Relaxed structures from a DFT study of these cases:
- a C vacancy with 3 N in place of 3 Si beside it near the interface of SiO2 on the polar faces of 4H-SiC
- a C vacancy near the interface of SiO2 on the polar faces of 4H-SiC

They can include metastable forms and reference structures, such as a clean host or a free molecule. Learned potentials proposed many of the starting structures, and made any amorphous part.

A periodic cell (C90H8N3O63Si117, charge +4, net moment 1 μB), relaxed in r2SCAN:
281
Lattice="11.0972 0 0 -0.4268 11.089 0 -0.8096 0.6209 25.9901" pbc="T T T"
C 4.046 4.626 0.518
C 3.158 7.62 0.633
C 7.948 1.036 0.741
C 4.92 1.624 0.654
C 0.954 5.292 0.732
C 6.147 6.855 0.713
C 8.264 9.022 0.708
C 10.836 0.107 0.768
C 1.87 2.376 0.772
C 9.996 3.042 0.795
C 7.015 3.883 0.792
C 9.176 6.057 0.816
C 0.172 8.284 0.818
C 5.291 9.807 0.794
C 2.303 10.555 0.767
Si 3.613 2.891 1.226
Si 2.744 5.853 1.169
Si 6.576 2.168 1.346
Si 5.72 5.126 1.296
Si 4.863 8.077 1.334
Si 1.885 8.815 1.343
Si 7.02 10.315 1.264
Si 1.441 0.653 1.377
Si 0.584 3.569 1.387
Si 8.722 4.309 1.391
Si 7.836 7.323 1.357
Si 9.966 9.498 1.377
Si 4.017 11.036 1.357
Si 9.62 1.357 1.497
Si -0.236 6.589 1.45
C 2.737 5.837 3.149
C 3.602 2.89 3.178
C 5.713 5.105 3.217
C 4.864 8.062 3.238
C 7.02 10.303 3.203
C 1.45 0.659 3.275
C 9.585 1.38 3.348
C 6.579 2.145 3.253
C 0.6 3.601 3.283
C 8.719 4.353 3.28
C -0.234 6.564 3.312
C 7.86 7.311 3.256
C 1.889 8.796 3.25
C 9.984 9.515 3.276
C 4.019 11.026 3.256
Si 6.159 0.418 3.848
Si 3.164 1.169 3.842
Si 5.291 3.383 3.834
Si 2.322 4.12 3.815
Si 4.436 6.333 3.836
Si 6.576 8.567 3.844
Si 0.193 1.884 3.928
Si 8.286 2.628 3.885
Si 10.426 4.836 3.9
Si 7.419 5.587 3.865
Si 1.486 7.065 3.862
Si 9.566 7.798 3.896
Si 3.59 9.294 3.86
Si 0.602 10.017 3.884
Si 8.707 10.743 3.905
C 6.154 0.411 5.765
C 3.162 1.161 5.775
C 0.183 1.882 5.827
C 8.286 2.629 5.791
C 5.29 3.375 5.77
C 2.318 4.121 5.758
C 10.422 4.839 5.798
C 7.42 5.587 5.784
C 4.445 6.333 5.774
C 1.483 7.06 5.784
C 9.568 7.796 5.792
C 6.573 8.565 5.768
C 3.59 9.285 5.781
C 0.604 10.016 5.8
C 8.7 10.747 5.807
Si 6.578 2.135 6.329
Si 3.578 2.888 6.342
Si 4.019 11.007 6.332
Si 1.461 0.647 6.416
Si 9.557 1.383 6.402
Si 0.614 3.617 6.391
Si 8.707 4.358 6.394
Si 5.716 5.099 6.391
Si 2.755 5.833 6.399
Si -0.234 6.57 6.382
Si 7.848 7.325 6.376
Si 4.876 8.063 6.393
Si 1.889 8.788 6.406
Si 9.988 9.52 6.407
Si 6.995 10.276 6.418
C 1.47 0.643 8.341
C 9.544 1.389 8.296
C 6.562 2.127 8.277
C 0.629 3.619 8.285
C 8.704 4.35 8.3
C 5.713 5.081 8.343
C 2.76 5.814 8.34
C -0.225 6.575 8.273
C 7.84 7.333 8.267
C 4.872 8.069 8.317
C 1.901 8.79 8.322
C 9.983 9.526 8.303
C 4.017 11.009 8.293
C 3.564 2.866 8.357
C 6.975 10.298 8.357
Si 4.862 1.637 8.595
Si 9.145 6.122 8.846
Si 10.022 3.103 8.87
Si 6.991 3.819 8.908
Si 4.015 4.571 8.941
Si 1.034 5.34 8.923
Si 6.154 6.831 8.915
Si 3.179 7.552 8.942
Si 0.177 8.3 8.915
Si 8.264 9.055 8.923
Si -0.695 11.25 8.917
Si 7.84 0.944 8.969
Si 1.841 2.371 8.958
Si 5.266 9.796 8.976
Si 2.347 10.509 8.953
N 1.716 2.356 10.738
C 10.052 3.108 10.735
C 9.143 6.148 10.701
C 7.012 3.659 10.82
C 1.052 5.32 10.84
C 6.154 6.8 10.813
C 0.174 8.31 10.81
C 8.208 9.117 10.821
C -0.667 11.268 10.803
C 7.774 1.126 10.938
C 3.189 7.54 10.856
C 5.106 9.872 10.941
C 2.506 10.524 10.894
C 4.015 4.461 10.997
Si 8.771 4.37 11.14
Si 1.497 0.708 11.365
Si 0.613 3.593 11.435
Si -0.267 6.571 11.427
Si 7.868 7.335 11.429
Si 1.887 8.792 11.449
Si 9.977 9.562 11.418
Si 9.606 1.456 11.498
N 6.92 2.284 11.542
Si 5.872 5.054 11.464
Si 2.685 5.886 11.538
Si 4.879 8.042 11.525
Si 6.916 10.382 11.493
N 3.933 10.677 11.566
C 3.744 3.514 11.931
C 8.77 4.384 12.858
C 6.711 2.217 13.078
C 4.022 10.958 13.081
C 1.477 0.734 13.188
C 3.657 3.002 13.178
C 5.871 5.132 13.292
C -0.272 6.562 13.326
C 7.914 7.309 13.314
C 1.877 8.82 13.301
C 10.021 9.595 13.276
C 7.029 10.305 13.348
C 0.588 3.636 13.382
C 2.781 5.909 13.411
C 4.933 8.067 13.44
C 9.618 1.48 13.459
Si 3.18 1.128 13.748
Si 6.176 0.473 13.786
Si 8.423 2.915 13.899
Si 5.494 3.446 13.858
Si 10.219 4.831 13.885
Si 7.69 5.489 13.854
Si 9.609 7.857 13.88
Si 0.628 10.087 13.866
Si 0.263 1.903 14.011
Si 4.579 6.322 13.972
Si 1.4 7.134 13.959
Si 6.68 8.558 14.013
Si 3.552 9.206 14.04
Si 8.742 10.81 13.963
Si 2.151 4.317 14.086
C 8.75 4.431 15.19
O 5.95 0.669 15.377
O 3.069 1.073 15.382
H 1.237 7.201 15.403
O 5.501 3.539 15.481
O 9.569 7.988 15.497
O 0.743 10.293 15.485
O 0.564 1.73 15.637
O 4.833 6.11 15.563
O 7.026 8.595 15.623
O 3.335 8.963 15.642
O 8.75 10.56 15.577
O 1.944 4.476 15.68
Si 1.671 0.605 16.174
Si 8.526 9.053 16.175
H 8.732 4.453 16.276
Si 5.205 4.817 16.492
Si 6.184 0.808 17.011
O 2.503 6.722 17.046
Si 2.418 5.117 17.14
Si 3.088 8.242 17.124
O 7.456 1.784 17.214
H 10.477 1.849 17.173
O 3.878 4.457 17.321
O 6.311 5.178 17.583
O 6.02 10.407 17.607
O 4.876 1.501 17.678
O 8.85 9.012 17.717
O 1.819 0.439 17.755
O 4.551 8.178 17.764
O 9.998 1.49 17.926
O 2.049 9.077 18.022
Si 8.588 2.139 18.344
O 1.528 4.594 18.362
O 8.73 3.764 18.455
Si 5.625 9.109 18.529
O 8.978 6.484 18.633
Si 8.446 7.995 18.916
O 6.832 8.109 18.913
Si 1.513 10.334 18.911
Si 4.564 2.221 19.119
Si 5.917 5.027 19.209
O 3.002 2.603 19.265
O 5.5 3.485 19.384
Si 8.734 5.076 19.427
H 4.859 5.954 19.599
O 0.082 10.093 19.603
O 8.116 1.437 19.723
Si 1.894 3.688 19.691
O 4.978 9.634 19.889
O 7.258 5.25 20.074
O 2.567 10.626 20.113
O 4.993 1.171 20.249
O 0.534 2.974 20.194
O 9.1 8.575 20.254
O 9.828 4.864 20.584
Si 4.113 10.765 20.627
Si -0.98 9.719 20.782
O 2.438 4.635 20.91
Si 8.643 1.163 21.234
Si -0.527 3.593 21.273
O 9.241 10.992 21.259
O 9.486 2.481 21.684
O 1.051 6.696 21.761
O -0.196 9.05 22.036
O 7.342 0.923 22.19
Si 1.63 5.241 22.19
O 4.538 10.645 22.182
O 0.377 4.217 22.489
Si 0.196 7.66 22.74
Si 5.62 11.506 23.047
O 9.962 6.826 23.209
O 2.498 5.491 23.539
O 5.197 1.535 23.824
O 1.131 7.936 24.047
O 8.817 4.477 24.12
O 4.128 3.696 24.245
O 9.74 2.031 24.318
O 5.068 5.984 24.33
O 3.933 8.186 24.282
O 6.681 8.226 24.3
O 8.706 10.362 24.344
O 6.154 10.64 24.298
O -0.012 11.235 24.341
O 2.597 1.6 24.386
O 2.397 10.129 24.353
Si 9.584 5.894 24.461
Si 3.669 5.166 24.606
Si 4.069 2.192 24.739
Si 5.312 7.508 24.821
Si 2.434 8.567 24.757
Si 7.308 9.662 24.828
Si 1.488 11.324 24.901
Si 9.618 11.624 24.878
Si 8.779 3.124 25.042
O 7.423 2.142 25.342
O -0.109 5.683 25.306
O 8.563 6.783 25.38
H 0.975 3.009 25.666
H 6.234 4.493 25.686
H -0.658 8.852 25.712
H 4.45 10.436 25.689

A periodic cell (C90H8N3O63Si117, charge +3, net moment 2 μB), relaxed in r2SCAN:
281
Lattice="11.0972 0 0 -0.4268 11.089 0 -0.8096 0.6209 25.9901" pbc="T T T"
C 4.043 4.641 0.517
C 3.152 7.635 0.64
C 7.941 1.05 0.748
C 4.916 1.637 0.656
C 0.954 5.312 0.742
C 6.139 6.872 0.718
C 8.257 9.037 0.716
C 10.831 0.121 0.775
C 1.865 2.39 0.773
C 9.992 3.059 0.8
C 7.012 3.899 0.798
C 9.167 6.078 0.829
C 0.164 8.298 0.824
C 5.285 9.821 0.799
C 2.297 10.569 0.771
Si 3.609 2.904 1.226
Si 2.738 5.862 1.17
Si 6.575 2.181 1.349
Si 5.717 5.14 1.297
Si 4.857 8.09 1.339
Si 1.877 8.827 1.347
Si 7.015 10.329 1.269
Si 1.437 0.668 1.38
Si 0.583 3.588 1.385
Si 8.719 4.327 1.394
Si -0.244 6.594 1.447
Si 7.833 7.33 1.359
Si 9.962 9.509 1.382
Si 4.013 11.049 1.361
Si 9.615 1.372 1.498
C 3.598 2.904 3.178
C 5.707 5.121 3.217
C 2.734 5.852 3.15
C 4.858 8.077 3.243
C 7.011 10.318 3.21
C 1.443 0.675 3.277
C 9.579 1.395 3.349
C 6.572 2.157 3.255
C 0.596 3.617 3.282
C 8.713 4.367 3.284
C -0.242 6.578 3.313
C 7.853 7.327 3.259
C 1.882 8.812 3.254
C 9.977 9.53 3.281
C 4.011 11.039 3.259
Si 3.158 1.183 3.846
Si 5.288 3.399 3.834
Si 2.317 4.136 3.815
Si 4.43 6.347 3.841
Si 6.57 8.58 3.848
Si 6.148 0.431 3.855
Si 0.186 1.903 3.927
Si 8.279 2.642 3.886
Si 10.422 4.851 3.902
Si 7.414 5.602 3.867
Si 1.476 7.077 3.861
Si 9.56 7.812 3.897
Si 3.583 9.309 3.866
Si 0.595 10.034 3.888
Si 8.701 10.758 3.907
C 6.138 0.421 5.778
C 3.155 1.177 5.776
C 0.173 1.905 5.821
C 8.276 2.642 5.79
C 5.29 3.39 5.76
C 2.316 4.137 5.753
C 10.416 4.852 5.801
C 7.415 5.601 5.785
C 4.44 6.349 5.78
C 1.472 7.075 5.777
C 9.56 7.814 5.795
C 6.567 8.579 5.772
C 3.58 9.299 5.789
C 0.596 10.039 5.804
C 8.692 10.764 5.81
Si 6.568 2.148 6.331
Si 3.583 2.906 6.334
Si 1.45 0.68 6.417
Si 9.55 1.401 6.4
Si 0.615 3.634 6.394
Si 8.7 4.369 6.395
Si 5.712 5.111 6.398
Si 2.744 5.851 6.403
Si -0.242 6.584 6.382
Si 7.842 7.337 6.38
Si 4.87 8.079 6.4
Si 1.875 8.799 6.403
Si 9.982 9.538 6.41
Si 6.987 10.288 6.421
Si 3.999 11.018 6.355
C 1.451 0.696 8.339
C 9.536 1.409 8.291
C 6.553 2.124 8.275
C 3.592 2.89 8.293
C 0.637 3.637 8.291
C 8.699 4.353 8.301
C 5.707 5.087 8.337
C 2.747 5.836 8.324
C -0.243 6.586 8.27
C 7.832 7.343 8.271
C 4.87 8.086 8.329
C 1.878 8.797 8.309
C 9.978 9.549 8.308
C 6.972 10.309 8.361
C 3.972 11.009 8.357
Si 4.848 1.646 8.611
Si 9.133 6.125 8.847
Si 10.032 3.116 8.87
Si 6.981 3.816 8.906
Si 1.027 5.363 8.931
Si 6.143 6.828 8.919
Si 3.168 7.568 8.937
Si 0.158 8.304 8.916
Si 8.264 9.061 8.923
Si -0.705 11.283 8.919
Si 7.841 0.953 8.963
Si 1.912 2.429 8.958
Si 3.995 4.583 8.972
Si 5.268 9.812 8.982
Si 2.247 10.514 8.954
C 10.078 3.11 10.734
C 9.124 6.135 10.7
N 2.102 10.463 10.72
C 6.992 3.616 10.822
C 1.027 5.367 10.843
C 6.128 6.754 10.811
C 3.177 7.586 10.842
C 0.153 8.301 10.811
C 8.238 9.096 10.824
C -0.686 11.323 10.807
C 7.788 1.113 10.934
C 2.058 2.511 10.912
C 3.908 4.437 10.936
C 5.202 9.839 10.984
Si 8.764 4.361 11.137
Si 1.505 0.683 11.371
Si 5.734 4.971 11.428
Si -0.287 6.576 11.429
Si 7.843 7.301 11.429
Si 1.858 8.824 11.403
Si 9.999 9.573 11.42
Si 9.607 1.476 11.504
N 6.936 2.257 11.539
Si 0.613 3.659 11.491
Si 2.718 5.86 11.496
Si 4.88 7.992 11.536
Si 7.022 10.367 11.514
N 3.345 3.138 11.576
C 4.428 10.709 11.801
C 8.757 4.369 12.852
C 6.686 2.208 13.062
C 3.541 2.96 13.115
C 1.493 0.661 13.193
C 4.094 10.924 13.161
C 5.828 5.092 13.258
C -0.285 6.552 13.326
C 7.9 7.283 13.315
C 1.895 8.822 13.266
C 10.028 9.577 13.281
C 0.562 3.645 13.411
C 2.779 5.884 13.381
C 4.94 8.031 13.447
C 7.058 10.29 13.362
C 9.614 1.474 13.462
Si 3.19 1.157 13.734
Si 5.333 3.403 13.743
Si 6.261 0.49 13.85
Si 7.64 5.452 13.83
Si 8.399 2.913 13.899
Si 10.202 4.821 13.896
Si 1.416 7.104 13.919
Si 9.601 7.835 13.878
Si 0.639 10.054 13.876
Si 0.278 1.89 13.995
Si 2.224 4.226 14.029
Si 4.559 6.274 13.953
Si 6.682 8.53 14.019
Si 3.566 9.153 14.047
Si 8.771 10.799 13.972
C 8.707 4.423 15.182
O 6.04 0.668 15.427
O 3.088 1.031 15.375
O 5.378 3.468 15.387
H 1.263 7.219 15.364
O 4.833 6.063 15.548
O 9.559 7.974 15.496
O 0.755 10.247 15.5
O 0.578 1.688 15.622
O 1.996 4.447 15.638
O 7.024 8.597 15.631
O 3.332 8.926 15.645
O 8.766 10.554 15.587
Si 1.692 0.569 16.16
Si 8.529 9.046 16.175
H 8.67 4.442 16.267
Si 5.185 4.73 16.43
O 2.515 6.687 17.044
Si 6.217 0.815 17.059
Si 2.428 5.075 17.099
Si 3.088 8.206 17.126
H 10.495 1.797 17.155
O 7.48 1.798 17.256
O 3.888 4.423 17.331
O 6.33 5.041 17.508
O 4.894 1.51 17.69
O 8.856 9.011 17.718
O 6.037 10.412 17.655
O 1.415 11.498 17.747
O 4.554 8.18 17.767
O 10.029 1.469 17.931
O 2.047 9.038 18.029
O 1.527 4.559 18.324
Si 8.634 2.142 18.359
O 8.799 3.764 18.459
Si 5.631 9.095 18.545
O 9.007 6.49 18.639
Si 8.457 7.995 18.918
O 6.841 8.091 18.909
Si 1.523 10.309 18.905
Si 4.555 2.213 19.134
Si 5.923 4.994 19.136
O 2.99 2.58 19.282
O 5.478 3.48 19.43
Si 8.753 5.079 19.422
H 4.888 5.966 19.471
O 0.09 10.086 19.605
O 8.151 1.452 19.74
Si 1.885 3.686 19.673
O 4.99 9.604 19.915
O 7.255 5.241 20.012
O 2.578 10.596 20.11
O 4.993 1.148 20.248
O 0.52 2.989 20.188
O 9.098 8.586 20.258
O 9.811 4.874 20.614
Si 4.12 10.744 20.635
Si -0.971 9.72 20.787
O 2.429 4.647 20.883
Si 8.659 1.168 21.253
Si -0.526 3.603 21.285
O 9.257 10.997 21.272
O 9.499 2.485 21.708
O 1.051 6.703 21.759
O -0.19 9.051 22.04
O 7.347 0.925 22.193
Si 1.64 5.248 22.179
O 4.545 10.642 22.192
O 0.394 4.221 22.49
Si 0.197 7.66 22.748
Si 5.621 11.515 23.054
O 9.963 6.831 23.214
O 2.517 5.5 23.519
O 5.191 1.549 23.813
O 8.818 4.488 24.121
O 1.134 7.936 24.05
O 4.132 3.708 24.249
O 9.738 2.046 24.327
O 5.069 6 24.332
O 3.927 8.199 24.286
O 6.67 8.25 24.301
O 8.701 10.379 24.35
O 6.154 10.664 24.313
O -0.017 11.253 24.346
O 2.598 1.609 24.386
O 2.385 10.138 24.354
Si 9.584 5.906 24.477
Si 3.671 5.18 24.608
Si 4.069 2.204 24.743
Si 5.308 7.524 24.829
Si 2.429 8.578 24.768
Si 7.305 9.678 24.841
Si 1.483 11.337 24.908
Si 9.614 11.639 24.889
Si 8.775 3.141 25.049
O 7.417 2.16 25.343
O -0.105 5.676 25.304
O 8.551 6.794 25.376
H 0.971 3.022 25.667
H 6.231 4.508 25.692
H -0.666 8.868 25.718
H 4.444 10.45 25.695

A periodic cell (C90H8N3O63Si117, charge -1), relaxed in r2SCAN:
281
Lattice="11.0972 0 0 -0.4268 11.089 0 -0.8096 0.6209 25.9901" pbc="T T T"
C 4.041 4.629 0.526
C 3.148 7.623 0.647
C 4.918 1.625 0.663
C 6.135 6.859 0.726
C 8.251 9.03 0.72
C 10.83 0.112 0.783
C 7.94 1.042 0.758
C 1.865 2.379 0.782
C 9.993 3.051 0.806
C 7.011 3.888 0.805
C 0.953 5.301 0.753
C 9.164 6.068 0.833
C 0.16 8.287 0.827
C 5.285 9.811 0.804
C 2.296 10.559 0.78
Si 2.735 5.85 1.199
Si 3.608 2.89 1.257
Si 5.716 5.126 1.325
Si 7.011 10.321 1.3
Si 1.438 0.659 1.407
Si 6.575 2.172 1.379
Si 0.585 3.577 1.41
Si 8.716 4.318 1.416
Si 7.831 7.321 1.378
Si 4.856 8.081 1.362
Si 1.872 8.816 1.369
Si 9.96 9.5 1.403
Si 4.014 11.038 1.388
Si 9.612 1.365 1.519
Si -0.246 6.583 1.463
C 3.598 2.891 3.185
C 5.704 5.107 3.224
C 2.731 5.839 3.152
C 4.855 8.066 3.244
C 7.008 10.31 3.218
C 1.444 0.665 3.285
C 6.569 2.145 3.263
C 0.595 3.606 3.286
C 8.71 4.355 3.287
C -0.246 6.568 3.315
C 7.85 7.317 3.261
C 1.879 8.801 3.256
C 9.973 9.52 3.284
C 4.01 11.029 3.264
C 9.577 1.385 3.353
Si 6.142 0.424 3.898
Si 3.162 1.171 3.89
Si 8.273 2.63 3.921
Si 5.286 3.382 3.876
Si 2.318 4.12 3.851
Si 10.42 4.838 3.925
Si 7.411 5.59 3.892
Si 4.428 6.335 3.865
Si 1.474 7.066 3.882
Si 9.556 7.802 3.918
Si 6.566 8.571 3.873
Si 3.582 9.3 3.897
Si 0.594 10.025 3.912
Si 8.697 10.75 3.932
Si 0.185 1.892 3.952
C 6.134 0.41 5.788
C 3.159 1.162 5.789
C 0.171 1.894 5.825
C 8.266 2.629 5.794
C 5.287 3.374 5.771
C 2.321 4.116 5.756
C 10.414 4.842 5.802
C 7.411 5.592 5.786
C 4.436 6.335 5.775
C 1.469 7.063 5.776
C 9.556 7.806 5.796
C 6.563 8.569 5.772
C 3.579 9.292 5.783
C 0.594 10.03 5.805
C 8.689 10.756 5.812
Si 1.458 0.674 6.445
Si 9.543 1.398 6.426
Si 6.55 2.128 6.42
Si 3.595 2.877 6.426
Si 0.62 3.624 6.418
Si 8.694 4.353 6.417
Si 5.703 5.091 6.423
Si 2.741 5.83 6.422
Si -0.245 6.573 6.4
Si 7.835 7.329 6.401
Si 4.86 8.069 6.418
Si 1.881 8.791 6.419
Si 9.979 9.534 6.431
Si 4.005 11.013 6.449
Si 6.978 10.285 6.453
C 1.456 0.689 8.337
C 9.535 1.401 8.294
C 6.536 2.109 8.279
C 3.603 2.861 8.304
C 0.633 3.627 8.294
C 8.693 4.35 8.295
C 5.7 5.076 8.329
C 2.742 5.823 8.32
C -0.249 6.58 8.268
C 7.826 7.341 8.27
C 4.865 8.067 8.315
C 1.871 8.785 8.302
C 9.974 9.546 8.306
C 3.976 10.987 8.334
C 6.965 10.303 8.354
Si 10.024 3.112 8.882
Si 6.964 3.785 8.919
Si 1.023 5.352 8.938
Si 9.123 6.118 8.856
Si 6.131 6.814 8.922
Si 3.164 7.558 8.939
Si 0.155 8.302 8.923
Si 8.252 9.07 8.948
Si -0.698 11.286 8.931
Si 7.814 0.965 8.988
Si 1.938 2.426 8.978
Si 3.987 4.542 8.987
Si 5.25 9.806 9.014
Si 2.275 10.508 8.963
Si 4.85 1.593 9.079
C 10.066 3.124 10.734
C 9.117 6.149 10.699
N 2.057 10.45 10.7
C 7.013 3.671 10.806
C 1.012 5.365 10.84
C 6.114 6.762 10.803
C 3.145 7.577 10.831
C 0.141 8.3 10.805
C 8.231 9.121 10.828
C -0.685 11.333 10.807
C 7.8 1.14 10.931
C 2.035 2.516 10.926
C 3.897 4.463 10.938
C 5.212 9.786 10.954
Si 8.739 4.37 11.133
Si 1.513 0.683 11.362
Si 5.729 4.971 11.403
Si -0.298 6.579 11.417
Si 7.831 7.334 11.412
Si 1.849 8.832 11.383
Si 9.976 9.581 11.406
Si 9.581 1.477 11.484
N 6.952 2.299 11.526
Si 0.607 3.647 11.482
Si 2.714 5.85 11.481
Si 4.853 8.024 11.497
Si 6.902 10.447 11.51
N 3.328 3.144 11.588
C 4.818 10.932 11.847
C 8.766 4.383 12.851
C 6.703 2.241 13.048
C 3.53 2.963 13.143
C 1.502 0.664 13.194
C 5.818 5.096 13.248
C 1.877 8.811 13.245
C 4.086 10.91 13.203
C -0.289 6.556 13.318
C 7.89 7.293 13.306
C 10.026 9.582 13.274
C 0.559 3.649 13.415
C 2.769 5.882 13.374
C 4.924 8.041 13.427
C 7.073 10.286 13.364
C 9.616 1.48 13.45
Si 6.208 0.505 13.711
Si 3.232 1.134 13.715
Si 5.335 3.387 13.712
Si 7.636 5.458 13.807
Si 0.639 10.055 13.849
Si 8.372 2.909 13.872
Si 10.2 4.822 13.886
Si 4.551 6.289 13.914
Si 1.414 7.104 13.889
Si 9.594 7.84 13.851
Si 8.751 10.807 13.943
Si 0.271 1.889 13.966
Si 2.242 4.204 14.002
Si 6.671 8.56 13.986
Si 3.556 9.212 13.974
C 8.711 4.439 15.172
H 1.262 7.227 15.337
O 6.125 0.702 15.374
O 3.084 1.048 15.381
O 5.384 3.479 15.38
O 4.811 6.082 15.532
O 9.557 7.975 15.483
O 0.759 10.238 15.49
O 0.551 1.677 15.62
O 1.999 4.457 15.637
O 7.016 8.6 15.627
O 3.33 8.956 15.61
O 8.78 10.567 15.58
Si 1.69 0.573 16.115
Si 8.524 9.056 16.128
H 8.677 4.476 16.256
Si 5.187 4.747 16.382
Si 6.231 0.841 16.967
H 10.441 1.676 17.056
Si 2.446 5.096 17.061
O 2.526 6.709 17.052
Si 3.095 8.232 17.056
O 7.473 1.835 17.277
O 3.908 4.452 17.336
O 6.331 5.064 17.484
O 6.046 10.456 17.645
O 4.906 1.526 17.65
O 4.553 8.213 17.741
O 8.859 9.02 17.687
O 1.402 11.507 17.725
O 10.043 1.492 17.92
O 2.063 9.043 18.015
Si 8.644 2.151 18.341
O 1.556 4.598 18.322
O 8.812 3.771 18.49
Si 5.635 9.128 18.494
O 9.009 6.505 18.65
Si 8.453 8.018 18.878
O 6.838 8.117 18.893
Si 1.535 10.321 18.86
Si 4.568 2.228 19.078
Si 5.912 5.011 19.09
O 3 2.591 19.272
O 5.476 3.498 19.416
Si 8.739 5.094 19.423
H 4.884 5.982 19.453
Si 1.904 3.709 19.644
O 0.115 10.088 19.607
O 8.186 1.461 19.74
O 5.005 9.62 19.889
O 7.234 5.259 19.995
O 2.588 10.618 20.081
O 5.006 1.171 20.211
O 0.527 3.027 20.169
O 9.093 8.607 20.23
O 9.785 4.891 20.636
Si 4.133 10.767 20.589
Si -0.961 9.72 20.766
O 2.445 4.646 20.887
Si 8.681 1.173 21.247
Si -0.522 3.62 21.27
O 9.277 10.997 21.278
O 9.529 2.484 21.71
O 1.058 6.696 21.762
O -0.2 9.03 22.028
O 7.362 0.939 22.188
Si 1.654 5.242 22.18
O 4.553 10.671 22.156
O 0.402 4.222 22.483
Si 0.197 7.649 22.75
Si 5.627 11.524 23.04
O 9.966 6.816 23.218
O 2.522 5.49 23.525
O 5.194 1.55 23.812
O 1.136 7.932 24.045
O 8.829 4.472 24.121
O 9.738 2.034 24.334
O 4.121 3.696 24.252
O 5.061 5.994 24.334
O 3.921 8.188 24.292
O 6.657 8.246 24.309
O 6.155 10.653 24.283
O 2.608 1.589 24.388
O 2.375 10.125 24.359
O 8.696 10.375 24.356
O -0.016 11.248 24.353
Si 9.586 5.893 24.489
Si 3.667 5.168 24.633
Si 4.073 2.194 24.763
Si 2.426 8.568 24.789
Si 5.301 7.514 24.851
Si 7.297 9.676 24.855
Si 1.483 11.326 24.93
Si 9.614 11.631 24.91
Si 8.779 3.13 25.068
O 7.419 2.152 25.345
O -0.101 5.678 25.306
O 8.54 6.774 25.373
H 0.972 3.01 25.677
H 6.23 4.494 25.701
H -0.672 8.86 25.721
H 4.445 10.443 25.701
